Relaxed structures from a DFT study of an O vacancy near the interface of amorphous Al2O3 on amorphous SiO2

They can include metastable forms and reference structures, such as a clean host or a free molecule. Learned potentials proposed many of the starting structures, and made any amorphous part.

A periodic cell (Al52O147Si35), relaxed in r2SCAN:
234
Lattice="11 0 0 0 11 0 0 0 24.3453" pbc="T T T"
Al 5.355 1.003 0.135
Al 2.54 2.936 0.099
Al 2.408 8.47 0.052
O 2.882 6.387 0.18
O 1.089 1.978 0.341
Si 7.155 7.464 0.272
Si 8.913 5.192 0.378
O 4.219 8.727 0.381
O 4.102 2.188 0.49
Al 6.016 4.863 0.57
O 2.429 10.337 0.596
Al 10.546 2.858 0.73
Al 0.922 0.242 0.767
O 9.403 1.616 0.908
O 7.672 4.371 1.115
O 6.093 6.577 1.186
Al 9.88 7.766 1.266
O 8.129 8.324 1.288
Al 3.853 10.026 1.649
O 2.696 3.775 1.702
O 9.515 6.04 1.662
O 1.903 8.062 1.715
O 5.138 0.224 1.751
Al 2.411 6.373 1.913
O 5.459 4.141 2.059
Al 4.199 2.973 2.161
Al 8.495 1.271 2.305
O 10.958 3.601 2.29
O 0.648 10.894 2.515
O 10.551 8.499 2.649
O 7.512 10.854 2.682
O 1.192 5.593 2.913
Al 5.475 6.795 2.932
Al 7.448 9.123 2.874
Al 1.267 9.234 2.922
O 7.112 2.285 3.026
Al 7.133 4.116 2.964
Al 10.343 5.149 2.958
O 5.844 8.48 2.983
Al 1.563 3.739 3.081
O 3.72 6.462 3.158
O 3.102 9.911 3.222
Al 5.965 0.879 3.263
O 9.673 1.518 3.569
O 4.433 2.045 3.635
O 8.81 4.201 3.737
O 1.678 2.068 3.796
Al 0.294 1.013 3.878
O 6.432 5.612 3.921
O 8.42 8.509 4.185
O 10.083 6.229 4.29
O 2.744 4.115 4.379
Al 10.206 7.979 4.396
O 0.953 8.675 4.587
Al 3.041 5.788 4.739
Al 3.894 10.353 4.74
O 5.599 10.926 4.722
Al 3.117 2.383 4.949
Al 9.071 2.551 4.919
Al 9.08 5.191 5.384
O 0.054 0.119 5.48
O 10.712 2.966 5.493
O 2.893 0.578 5.573
O 3.528 8.845 5.636
O 8.32 1.1 5.669
O 4.408 5.691 5.783
Al 6.21 5.941 5.795
Al 7.936 8.185 5.903
O 8.22 3.695 6.034
O 1.96 6.566 6.037
Al 1.853 8.329 6.02
O 7.972 6.365 6.056
O 6.094 7.726 6.151
O 9.883 8.086 6.196
Al 9.411 10.87 6.246
Al 6.645 0.224 6.297
O 7.969 9.868 6.477
Al 1.485 0.176 6.56
O 3.377 3.061 6.66
O 10.309 5.343 6.701
Al 4.758 8.594 6.851
O 6.185 1.739 7.017
Al 0.053 3.783 6.982
O 6.05 4.66 7.126
Al 7.033 3.191 7.204
Al 4.294 4.561 7.249
O 5.575 10.083 7.203
O 1.61 9.559 7.371
Al 9.849 6.86 7.575
O 1.306 1.464 7.748
Al 1.671 5.718 7.674
O 9.862 0.044 7.983
Al 2.521 2.843 8.28
O 10.077 3.022 8.337
O 3.354 5.75 8.291
O 0.48 6.888 8.402
O 8.862 8.173 8.505
O 3.993 8.75 8.485
Al 10.756 1.432 8.664
O 8.777 5.742 8.749
Al 5.69 9.653 8.938
O 7.38 3.363 8.997
O 4.188 3.557 8.98
Al 2.439 9.394 9.008
Al 8.882 9.862 8.986
Al 8.993 4.079 9.323
O 7.277 10.463 9.267
Al 7.829 7.091 9.41
O 6.255 7.948 9.592
O 5.013 0.089 9.743
Al 5.799 3.641 9.803
O 1.811 2.708 9.947
O 2.424 10.843 10.015
Al 3.626 5.302 10.128
O 1.689 5.402 10.237
Al 0.67 6.858 10.175
O 10.908 0.966 10.338
O 1.871 8.205 10.276
O 5.529 5.269 10.369
Al 6.639 0.651 10.502
O 9.548 9.848 10.604
Al 1.658 1.215 10.932
O 9.844 4.098 10.867
O 8.291 1.156 10.977
O 5.901 2.385 11.075
O 7.768 6.69 11.114
O 3.966 6.866 11.076
O 10.313 7.197 11.149
Si 9.631 0.31 11.234
Al 5.839 6.955 11.16
Al 4.039 10.775 11.157
Al 1.428 3.938 11.326
Si 2.887 7.958 11.606
O 3.26 4.102 11.691
O 3.634 9.293 11.932
O 5.801 10.902 11.95
O 3.127 0.969 12.112
O 7.602 3.95 12.149
Si 9.052 7.017 12.117
O 0.945 2.299 12.276
Si 9.185 4.229 12.356
Si 6.431 2.96 12.559
O 0.855 4.876 12.701
O 1.943 7.321 12.731
O 6.02 7.76 12.737
O 10.162 0.493 12.755
O 9.254 5.692 13.022
O 8.594 8.212 13.103
Si 10.742 1.909 13.338
O 5.315 3.891 13.274
Si 3.701 4.023 13.274
O 9.677 3.094 13.366
Si 6.111 0.237 13.503
O 6.841 1.701 13.496
Si 1.618 5.958 13.583
Si 3.273 1.103 13.755
Si 7.093 8.395 13.754
O 3.162 2.688 14.046
O 3.073 5.312 14.035
O 6.94 10.006 14.087
O 4.68 0.467 14.225
O 2.144 0.227 14.49
O 0.688 6.435 14.795
O 0.098 1.687 14.887
O 7.043 7.72 15.228
Si 1.063 0.633 15.63
Si 10.99 6.538 16.228
O 0.285 10.354 16.184
O 9.822 5.435 16.471
O 10.328 8 16.468
O 1.82 1.35 16.837
Si 6.877 7.849 16.826
O 5.402 7.317 17.229
O 1.154 6.321 17.315
Si 10.691 9.341 17.291
O 7.111 9.427 17.279
O 8.156 1.201 17.614
O 7.801 6.733 17.551
O 1.733 3.78 17.69
Si 8.852 5.535 17.777
O 3.214 8.365 17.931
O 8.209 4.028 17.99
O 9.451 9.998 18.068
Si 7.964 10.597 18.075
Si 1.879 2.254 18.151
Si 1.878 5.272 18.282
O 3.433 5.729 18.303
Si 4.232 7.152 18.297
O 0.713 8.986 18.477
Si 8.02 2.528 18.612
O 3.314 2.026 18.871
O 9.754 6.096 19.014
Si 2.211 9.02 19.01
O 0.759 1.757 19.239
O 6.537 2.294 19.26
O 2.618 10.541 19.271
O 7.276 10.762 19.547
O 1.124 5.249 19.727
O 4.748 7.316 19.843
Si 3.341 0.807 19.941
O 9.068 2.417 19.872
Si 6.349 0.951 20.174
O 4.84 0.416 20.251
Si 10.68 5.747 20.3
O 2.357 8.14 20.363
Si 0.813 1.406 20.84
O 9.732 4.697 21.074
Si 3.692 7.546 21.061
O 2.402 1.25 21.214
Si 9.583 3.131 21.248
O 0.01 0.094 21.308
O 0.006 6.823 21.428
O 0.071 2.599 21.634
O 6.663 1.318 21.686
O 3.386 6.209 21.896
O 4.331 8.626 22.076
O 9.935 8.967 22.167
O 8.559 2.85 22.463
Si 0.035 7.87 22.643
Si 10.142 10.509 22.566
O 8.71 0.224 22.734
Si 7.747 1.505 22.857
O 1.538 8.385 22.934
O 2.502 4.103 23.216
Si 3.435 5.403 23.29
Si 5.071 9.175 23.367
O 5.107 10.747 23.358
O 6.505 8.434 23.544
O 4.966 4.952 23.598
O 8.009 6.28 23.871
O 10.874 10.513 23.991
O 10.041 4.261 24.15
O 10.53 7.355 24.095
O 6.896 1.708 24.216

A periodic cell (Al52O147Si35), relaxed in r2SCAN:
234
Lattice="11 0 0 0 11 0 0 0 24.3453" pbc="T T T"
Al 2.41 8.513 0.022
Al 5.367 1.052 0.098
Al 2.464 2.956 0.213
O 2.935 6.447 0.208
Si 7.112 7.464 0.234
O 1.006 1.991 0.349
O 4.212 8.801 0.347
Si 8.841 5.202 0.397
O 4.064 2.196 0.475
Al 5.958 4.859 0.576
O 2.406 10.396 0.571
Al 0.868 0.256 0.746
Al 10.46 2.819 0.832
O 7.598 4.372 1.099
O 9.416 1.518 1.185
O 6.051 6.588 1.176
Al 9.845 7.804 1.226
O 8.08 8.373 1.22
O 9.415 6.112 1.643
Al 3.837 10.081 1.613
O 5.156 0.258 1.726
O 1.899 8.124 1.678
O 2.643 3.616 1.909
Al 2.349 6.431 1.898
O 5.402 4.128 2.066
Al 4.204 2.898 2.162
O 10.85 3.477 2.42
O 1.025 5.556 2.518
O 0.68 10.938 2.52
Al 8.539 1.305 2.627
O 10.532 8.584 2.592
Al 7.422 9.109 2.833
O 7.527 10.857 2.841
Al 10.249 5.152 2.896
Al 5.415 6.822 2.915
Al 1.269 9.24 2.905
Al 7.086 4.137 2.988
O 5.793 8.509 2.958
O 7.081 2.294 3.101
Al 1.423 3.79 3.214
O 3.648 6.492 3.204
O 3.088 9.906 3.194
Al 5.958 0.857 3.277
O 4.432 2.009 3.649
O 8.685 4.492 3.636
Al 0.382 0.945 3.93
O 6.28 5.624 3.938
O 9.665 1.434 4.006
O 8.399 8.32 4.042
O 1.708 2.126 4.055
O 10.3 6.225 4.303
Al 10.216 7.968 4.295
O 1.016 8.492 4.508
O 2.115 4.639 4.653
Al 3.894 10.149 4.727
O 5.531 10.822 4.678
Al 3.122 6.031 4.904
Al 3.263 2.13 5.044
O 10.794 3.651 5.142
Al 9.201 5.129 5.34
O 0.281 10.897 5.417
Al 9.542 2.467 5.468
O 3.03 0.422 5.643
O 3.496 8.642 5.604
Al 6.269 5.944 5.766
Al 7.929 8.21 5.774
O 8.39 3.637 6.038
Al 0.834 4.824 5.958
O 4.422 5.973 6.015
O 8.08 6.371 6.002
O 7.965 10.042 6.05
O 6.187 7.744 6.091
Al 1.761 8.297 6.064
O 9.871 8.394 6.112
Al 6.471 10.985 6.248
O 1.87 6.545 6.27
O 3.565 3.17 6.373
Al 9.685 10.43 6.364
Al 1.589 0.138 6.611
O 9.505 1.252 6.707
O 6.538 1.617 6.667
O 10.392 5.544 6.684
O 6.101 4.553 6.913
Al 4.716 8.326 6.855
Al 7.127 3.142 7.116
O 5.514 9.894 7.19
Al 4.337 4.423 7.343
O 1.661 9.52 7.371
O 1.106 1.421 7.648
Al 9.791 6.91 7.578
O 10.041 10.431 8.123
Al 1.183 3.14 8.213
Al 1.67 5.783 8.216
Al 10.392 1.22 8.317
O 8.66 8.102 8.408
O 10.368 3.039 8.476
O 3.41 5.655 8.469
O 0.378 7.122 8.466
O 3.962 8.613 8.479
O 8.817 5.72 8.771
O 7.591 3.306 8.88
Al 5.657 9.545 8.94
O 4.65 3.668 8.999
Al 2.433 9.325 9.006
Al 8.862 9.669 9.163
O 7.268 10.363 9.23
Al 9.194 4.064 9.266
Al 7.743 6.97 9.405
O 6.203 7.878 9.604
O 5.026 0.04 9.679
Al 6.158 3.658 9.846
O 1.764 2.819 9.857
O 2.401 10.818 9.929
O 1.296 5.408 10.023
O 10.828 0.923 10.145
Al 4.026 5.112 10.105
Al 0.529 6.994 10.244
O 1.915 8.133 10.288
Al 6.641 0.589 10.463
O 5.856 5.288 10.472
Al 1.573 1.255 10.714
O 9.458 9.794 10.777
O 8.288 1.149 10.854
O 9.834 4.167 10.903
O 6.003 2.354 11.05
O 4.042 6.733 11.078
Al 3.994 10.781 11.057
Si 9.636 0.335 11.169
Al 1.353 3.998 11.221
O 7.831 6.855 11.15
Al 5.9 6.982 11.246
O 10.354 7.365 11.373
O 3.245 4.165 11.562
Si 2.986 7.876 11.56
O 3.758 9.225 11.755
O 5.802 10.891 11.918
O 3.068 0.965 11.988
O 0.902 2.346 12.134
O 7.603 3.948 12.194
Si 9.044 7.117 12.235
Si 9.176 4.289 12.381
Si 6.454 2.912 12.557
O 0.899 4.964 12.619
O 10.15 0.577 12.686
O 2.064 7.358 12.762
O 6.006 7.739 12.827
O 9.213 5.741 13.07
O 5.272 3.811 13.199
Si 3.671 4.004 13.165
Si 10.759 1.973 13.265
O 8.56 8.26 13.259
O 9.718 3.173 13.384
Si 6.065 0.231 13.477
O 6.858 1.664 13.502
Si 3.202 1.1 13.623
Si 1.677 5.983 13.561
O 3.056 2.686 13.901
Si 7.043 8.407 13.858
O 3.114 5.287 13.977
O 4.615 0.518 14.131
O 6.825 10.008 14.159
O 2.098 0.189 14.362
O 0.149 1.735 14.809
O 0.761 6.413 14.8
O 6.985 7.714 15.314
Si 1.063 0.628 15.533
O 0.221 10.401 16.114
Si 0.046 6.514 16.227
O 9.845 5.445 16.447
O 10.419 7.99 16.454
O 1.897 1.302 16.724
Si 6.866 7.814 16.912
Si 10.708 9.366 17.243
O 1.169 6.236 17.343
O 5.435 7.181 17.324
O 7.063 9.396 17.363
O 8.182 1.17 17.597
O 7.866 6.742 17.595
O 1.626 3.675 17.72
Si 8.892 5.514 17.765
O 8.238 4.009 17.927
O 3.165 8.14 17.869
O 9.439 9.947 18.036
Si 1.86 2.133 18.089
Si 7.966 10.578 18.089
Si 1.862 5.16 18.307
O 3.44 5.55 18.326
Si 4.214 6.989 18.324
O 0.766 9.1 18.42
Si 8.049 2.519 18.566
O 3.28 1.981 18.86
Si 2.267 8.961 18.919
O 9.788 6.011 19.03
O 0.745 1.478 19.102
O 2.904 10.418 19.062
O 6.553 2.311 19.189
O 7.305 10.793 19.569
O 9.088 2.429 19.836
O 1.141 5.185 19.766
Si 3.378 0.714 19.869
O 4.68 7.231 19.875
Si 6.382 1.007 20.156
O 4.878 0.49 20.309
Si 10.696 5.688 20.333
O 2.322 8.163 20.331
Si 0.785 1.278 20.731
O 2.343 0.971 21.112
O 9.74 4.662 21.142
Si 3.626 7.546 21.073
Si 9.693 3.074 21.209
O 10.798 0.155 21.321
O 0.249 2.642 21.396
O 0.028 6.794 21.43
O 6.749 1.464 21.63
O 3.306 6.227 21.933
O 4.278 8.662 22.049
O 9.921 8.928 22.143
O 8.853 2.619 22.51
Si 0.038 7.856 22.63
Si 10.032 10.465 22.587
O 8.545 0.046 22.842
Si 7.774 1.463 22.858
O 1.533 8.404 22.911
Si 3.404 5.425 23.327
Si 5.062 9.21 23.32
O 5.167 10.782 23.317
O 2.435 4.151 23.359
O 6.457 8.401 23.48
O 4.937 4.947 23.581
O 7.971 6.28 23.844
O 10.819 10.507 23.985
O 10.538 7.358 24.085
O 6.891 1.791 24.169
O 9.975 4.227 24.255

A periodic cell (Al52O147Si35, charge +2), relaxed in HSE06:
234
Lattice="11 0 0 0 11 0 0 0 24.3453" pbc="T T T"
Al 5.287 0.991 0.141
Al 2.392 8.186 0.125
Si 9.129 5.313 0.219
O 2.901 6.277 0.236
Al 2.553 2.965 0.251
Si 7.131 7.503 0.347
O 1.153 1.936 0.44
Al 6.203 4.988 0.425
O 4.183 8.608 0.375
O 4.117 2.229 0.65
O 2.335 10.125 0.623
Al 0.934 0.177 0.726
Al 10.587 2.84 0.723
O 7.818 4.278 0.808
O 9.467 1.583 0.994
O 6.124 6.585 1.296
Al 9.862 7.597 1.341
O 8.163 8.235 1.393
Al 3.812 9.93 1.58
O 5.107 0.106 1.717
O 9.536 5.893 1.744
O 1.917 7.821 1.8
O 2.711 3.916 1.85
O 5.652 4.176 2.014
Al 2.478 6.103 2.002
Al 4.266 3.116 2.242
Al 8.571 0.997 2.288
O 10.988 3.577 2.28
Al 7.321 3.673 2.379
O 0.646 10.794 2.481
O 10.55 8.435 2.641
O 7.529 10.674 2.712
O 7.148 2.022 2.811
Al 1.299 9.112 2.862
Al 7.47 8.982 3.001
Al 10.42 5.068 3.128
Al 5.549 6.736 3.058
O 5.85 8.423 3.12
Al 5.947 0.74 3.161
O 1.215 5.568 3.156
O 3.094 9.831 3.177
O 3.816 6.318 3.252
Al 1.455 3.708 3.368
O 8.556 4.123 3.546
O 4.498 2.049 3.624
O 9.642 1.331 3.688
Al 0.359 0.843 3.84
O 1.664 1.998 3.921
O 6.612 5.895 4.301
O 9.815 6.249 4.272
Al 10.221 7.975 4.417
O 8.444 8.495 4.35
O 2.85 4.064 4.48
O 0.983 8.613 4.544
Al 9.341 2.832 4.585
Al 3.895 10.277 4.659
O 5.589 10.87 4.679
O 10.844 3.809 4.773
Al 3.073 5.766 4.835
Al 8.336 5.515 4.854
Al 3.185 2.321 4.955
O 0.234 0.036 5.46
O 3.029 0.542 5.574
O 3.558 8.845 5.651
O 8.552 4.045 6.021
O 4.393 5.791 5.989
Al 1.84 8.376 6.02
O 9.737 1.997 6.146
Al 6.167 6.162 6.079
O 2.012 6.633 6.105
Al 6.552 0.173 6.207
O 10.054 8.087 6.226
Al 8.145 8.377 6.167
O 8.143 10.308 6.201
Al 9.639 0.268 6.297
O 8.104 6.507 6.333
O 6.194 7.902 6.437
O 6.824 1.833 6.462
Al 1.617 0.183 6.566
Al 10.317 3.715 6.595
O 3.324 2.999 6.693
Al 4.742 8.722 6.916
Al 7.283 3.333 7.121
O 6.103 4.633 7.08
O 10.97 5.249 7.099
Al 4.315 4.431 7.272
O 5.573 10.226 7.266
O 1.701 9.598 7.386
Al 9.893 6.785 7.495
Al 1.505 5.923 7.685
O 1.446 1.462 7.758
O 9.975 0.118 8.032
O 3.067 5.281 8.345
O 8.688 8.33 8.277
Al 2.864 2.53 8.406
O 10.184 3.142 8.365
O 0.475 7.178 8.461
O 4.026 8.808 8.539
Al 10.885 1.547 8.662
O 4.508 3.214 8.792
O 8.921 5.848 8.797
O 7.516 3.467 8.934
Al 5.75 9.696 9.002
Al 8.95 9.961 8.974
Al 2.462 9.468 9.052
O 7.332 10.535 9.254
Al 9.131 4.171 9.389
Al 7.888 7.2 9.399
O 6.285 8.008 9.615
O 5.077 0.137 9.776
Al 5.907 3.671 9.769
O 1.903 2.774 9.909
O 2.506 10.961 9.993
Al 3.487 5.37 10.245
Al 0.619 7.032 10.228
O 10.985 1.041 10.332
O 5.404 5.28 10.259
O 1.567 5.532 10.3
O 1.869 8.33 10.342
Al 6.708 0.691 10.55
O 9.64 9.893 10.56
O 9.971 4.133 10.936
O 8.368 1.175 10.971
Al 1.712 1.302 10.965
O 6.012 2.427 11.045
O 7.733 6.673 11.078
O 3.936 6.938 11.055
Al 5.821 6.979 11.128
O 10.205 7.296 11.13
Si 9.718 0.35 11.213
Al 4.096 10.845 11.196
Al 1.308 4.029 11.35
O 3.197 4.176 11.668
Si 2.892 8.041 11.655
O 3.665 9.362 11.949
O 5.836 10.968 11.979
O 3.157 1.032 12.129
O 7.668 3.973 12.127
Si 8.982 7.046 12.129
O 0.956 2.375 12.272
Si 9.241 4.261 12.412
Si 6.48 2.998 12.551
O 10.241 0.516 12.73
O 5.976 7.769 12.705
O 0.845 4.937 12.771
O 1.945 7.378 12.753
O 9.249 5.739 13.031
O 8.508 8.236 13.094
O 5.317 3.934 13.172
Si 3.704 4.074 13.249
Si 10.778 1.928 13.361
O 9.707 3.111 13.405
Si 6.126 0.288 13.545
O 6.867 1.75 13.506
Si 1.636 6.016 13.628
Si 3.287 1.159 13.783
Si 7.013 8.401 13.766
O 3.176 2.75 14.032
O 3.111 5.374 14.007
O 6.891 10.013 14.11
O 4.698 0.546 14.246
O 2.163 0.255 14.477
O 0.726 6.486 14.841
O 0.114 1.659 14.897
O 6.941 7.693 15.211
Si 1.078 0.598 15.643
O 0.317 10.312 16.197
Si 10.971 6.51 16.253
O 9.797 5.4 16.419
O 10.317 7.968 16.497
O 1.847 1.325 16.829
Si 6.823 7.775 16.823
O 5.36 7.226 17.243
O 1.108 6.234 17.345
O 7.08 9.339 17.284
Si 10.684 9.313 17.307
O 7.767 6.648 17.495
O 8.073 1.126 17.571
Si 8.799 5.432 17.708
O 1.572 3.687 17.777
O 8.14 3.933 17.881
O 3.128 8.178 17.948
O 9.425 9.978 18.039
Si 7.92 10.531 18.056
Si 1.8 2.16 18.189
Si 1.829 5.184 18.305
O 3.402 5.571 18.277
Si 4.184 7.003 18.292
O 0.677 8.945 18.515
Si 7.949 2.458 18.555
O 3.216 2 18.955
O 9.678 5.912 18.99
Si 2.193 8.943 19.006
O 2.675 10.459 19.103
O 0.674 1.536 19.203
O 6.48 2.231 19.234
O 7.231 10.705 19.525
O 9.005 2.379 19.809
O 1.116 5.262 19.767
O 4.689 7.169 19.842
Si 3.284 0.698 19.916
Si 6.292 0.887 20.141
O 4.788 0.353 20.243
Si 10.623 5.65 20.27
O 2.367 8.188 20.439
Si 0.705 1.148 20.792
O 9.801 4.561 21.113
Si 3.685 7.487 21.067
O 2.283 0.971 21.186
Si 9.55 3 21.21
O 10.874 10.835 21.244
O 10.817 6.813 21.355
O 10.981 2.341 21.602
O 6.594 1.236 21.665
O 3.311 6.191 21.945
O 4.406 8.52 22.082
O 8.515 2.761 22.429
O 9.746 8.824 22.444
Si 10.048 10.401 22.584
O 8.637 0.146 22.748
Si 10.827 7.656 22.698
Si 7.683 1.433 22.817
O 1.28 8.112 23.178
O 2.57 4.023 23.282
Si 3.462 5.347 23.301
Si 5.022 9.156 23.389
O 4.896 10.727 23.407
O 5.013 4.985 23.584
O 6.508 8.559 23.694
O 7.837 6.248 23.905
O 10.851 10.551 23.951
O 10.171 4.222 24.083
O 10.206 6.901 24.076
O 6.856 1.611 24.198

A periodic cell (Al52O147Si35, charge +1, net moment 1 μB), relaxed in HSE06:
234
Lattice="11 0 0 0 11 0 0 0 24.3453" pbc="T T T"
Al 2.381 8.425 0.043
Al 5.372 1.028 0.123
Al 2.507 2.92 0.127
O 2.889 6.361 0.211
Si 7.117 7.44 0.27
O 1.045 1.977 0.382
Si 8.887 5.175 0.428
O 4.178 8.742 0.362
O 4.084 2.177 0.512
Al 6.001 4.847 0.607
O 2.351 10.316 0.595
Al 0.847 0.236 0.756
Al 10.511 2.825 0.858
O 9.475 1.534 1.24
O 7.648 4.374 1.176
O 6.066 6.57 1.211
Al 9.846 7.783 1.224
O 8.089 8.33 1.266
Al 3.812 10.067 1.583
O 5.144 0.217 1.738
O 2.652 3.731 1.745
O 9.537 6.063 1.659
O 1.875 8.014 1.7
Al 2.404 6.34 1.938
O 5.44 4.133 2.103
Al 4.177 2.968 2.174
O 10.908 3.575 2.412
O 0.603 10.864 2.51
Al 8.51 1.287 2.608
O 10.524 8.528 2.604
Al 7.421 9.11 2.848
O 7.499 10.855 2.818
O 1.193 5.56 2.936
Al 5.452 6.792 2.944
Al 1.261 9.202 2.869
Al 7.137 4.123 3.013
Al 10.323 5.178 2.988
O 5.826 8.47 3.011
O 7.084 2.29 3.116
Al 1.527 3.72 3.144
O 3.702 6.453 3.21
O 3.066 9.905 3.165
Al 5.926 0.881 3.261
O 4.399 2.006 3.633
O 8.766 4.402 3.727
O 1.641 2.017 3.835
Al 0.311 0.89 3.904
O 9.601 1.387 4.016
O 6.375 5.621 3.969
O 8.402 8.397 4.104
O 10.181 6.276 4.346
Al 10.207 8.007 4.33
O 2.776 4.084 4.395
O 0.988 8.559 4.52
Al 3.867 10.307 4.66
O 5.546 10.861 4.694
Al 3.072 5.751 4.784
Al 3.081 2.344 4.933
Al 9.138 5.208 5.354
Al 9.486 2.369 5.478
O 0.003 3.231 5.508
O 0.239 10.917 5.453
O 2.988 0.558 5.584
O 3.571 8.818 5.592
Al 6.229 5.936 5.787
Al 7.904 8.229 5.809
O 4.407 5.693 5.887
Al 1.894 8.324 5.962
O 8.473 3.659 6.126
O 8.037 6.398 6.078
O 2.026 6.58 6.148
O 7.987 10.052 6.129
Al 6.514 0.041 6.226
O 6.122 7.728 6.159
O 9.848 8.354 6.188
Al 9.708 10.431 6.461
Al 1.596 0.135 6.562
O 6.592 1.678 6.608
O 3.251 3.044 6.675
O 10.374 5.484 6.725
O 9.527 1.241 6.815
Al 4.745 8.545 6.854
O 6.112 4.546 6.997
Al 0.059 3.938 7.06
Al 7.17 3.16 7.173
Al 4.346 4.424 7.247
O 1.712 9.512 7.332
O 5.603 10.004 7.267
Al 9.8 6.922 7.585
O 1.357 1.396 7.752
Al 1.732 5.909 7.821
O 10.162 10.459 8.195
Al 10.575 1.294 8.362
Al 2.791 2.495 8.351
O 10.275 3.134 8.426
O 3.369 5.49 8.385
O 0.446 7.011 8.445
O 8.752 8.119 8.506
O 3.99 8.674 8.483
O 4.459 3.204 8.777
O 8.776 5.7 8.758
O 7.443 3.317 8.965
Al 2.45 9.39 8.993
Al 5.73 9.561 8.997
Al 8.959 9.701 9.227
O 7.332 10.341 9.343
Al 9.054 4.056 9.353
Al 7.773 6.987 9.414
O 6.217 7.861 9.601
O 5.064 0.052 9.719
Al 5.86 3.58 9.795
O 1.959 2.751 9.899
O 2.466 10.891 9.926
O 10.863 1.022 10.186
Al 3.597 5.345 10.231
O 1.631 5.462 10.172
Al 0.62 6.933 10.23
O 5.473 5.209 10.334
O 1.869 8.239 10.291
Al 6.679 0.599 10.525
Al 1.599 1.25 10.823
O 9.567 9.848 10.825
O 8.309 1.179 10.915
O 9.843 4.136 10.911
O 5.937 2.359 11.081
O 7.724 6.651 11.131
O 3.958 6.888 11.094
Al 4.039 10.82 11.123
Si 9.675 0.389 11.207
Al 5.825 6.923 11.191
O 10.234 7.239 11.151
Al 1.398 3.97 11.277
Si 2.887 8.001 11.619
O 3.24 4.163 11.652
O 3.646 9.331 11.888
O 5.789 10.912 11.949
O 3.072 0.979 12.056
Si 8.995 7.034 12.144
O 0.921 2.373 12.169
O 7.598 3.947 12.175
Si 9.173 4.263 12.39
Si 6.433 2.942 12.569
O 0.868 4.942 12.644
O 10.211 0.598 12.712
O 1.941 7.361 12.73
O 5.971 7.739 12.746
O 9.231 5.724 13.047
O 8.517 8.221 13.111
O 5.287 3.869 13.238
Si 3.682 4.032 13.247
Si 10.781 1.992 13.316
O 9.704 3.158 13.402
Si 6.076 0.242 13.51
O 6.84 1.688 13.505
Si 1.621 5.986 13.576
Si 3.226 1.111 13.7
Si 7.025 8.387 13.778
O 3.102 2.7 13.971
O 3.076 5.329 14
O 6.859 9.993 14.103
O 4.637 0.512 14.183
O 2.118 0.218 14.434
O 0.164 1.752 14.848
O 0.694 6.436 14.784
O 6.977 7.705 15.234
Si 1.067 0.646 15.599
Si 10.991 6.545 16.219
O 0.249 10.398 16.152
O 9.812 5.454 16.433
O 10.357 8.018 16.432
O 1.859 1.345 16.788
Si 6.85 7.84 16.837
O 1.149 6.301 17.299
O 5.392 7.289 17.256
O 7.094 9.418 17.266
Si 10.69 9.361 17.261
O 7.798 6.731 17.527
O 8.144 1.192 17.572
O 1.709 3.762 17.677
Si 8.839 5.526 17.738
O 8.193 4.02 17.918
O 3.201 8.322 17.927
O 9.437 9.991 18.032
Si 7.953 10.594 18.046
Si 1.88 2.234 18.116
Si 1.86 5.25 18.273
O 3.417 5.694 18.302
Si 4.214 7.115 18.311
O 0.718 9.013 18.438
Si 8.007 2.528 18.556
O 3.307 2.02 18.846
O 9.737 6.068 18.98
Si 2.21 9.007 18.992
O 0.756 1.701 19.177
O 6.524 2.297 19.201
O 2.642 10.52 19.232
O 7.267 10.773 19.513
O 1.099 5.244 19.71
O 9.055 2.442 19.814
Si 3.332 0.795 19.906
O 4.72 7.279 19.858
Si 6.334 0.963 20.12
O 4.833 0.421 20.219
Si 10.655 5.744 20.274
O 2.342 8.137 20.354
Si 0.799 1.4 20.785
O 9.707 4.708 21.064
Si 3.668 7.539 21.067
O 2.38 1.222 21.171
Si 9.585 3.136 21.191
O 10.958 0.128 21.29
O 10.973 6.837 21.387
O 0.088 2.632 21.537
O 6.641 1.345 21.63
O 3.384 6.218 21.936
O 4.301 8.646 22.059
O 9.919 8.982 22.122
O 8.594 2.817 22.421
Si 10.098 10.519 22.533
Si 10.998 7.874 22.607
O 8.661 0.214 22.734
Si 7.719 1.514 22.796
O 1.504 8.355 22.934
O 2.503 4.088 23.248
Si 3.438 5.385 23.312
Si 5.048 9.174 23.352
O 5.115 10.744 23.38
O 6.458 8.391 23.537
O 4.964 4.931 23.628
O 7.975 6.241 23.906
O 10.463 7.364 24.049
O 10.819 10.53 23.962
O 6.894 1.751 24.163
O 9.982 4.183 24.242
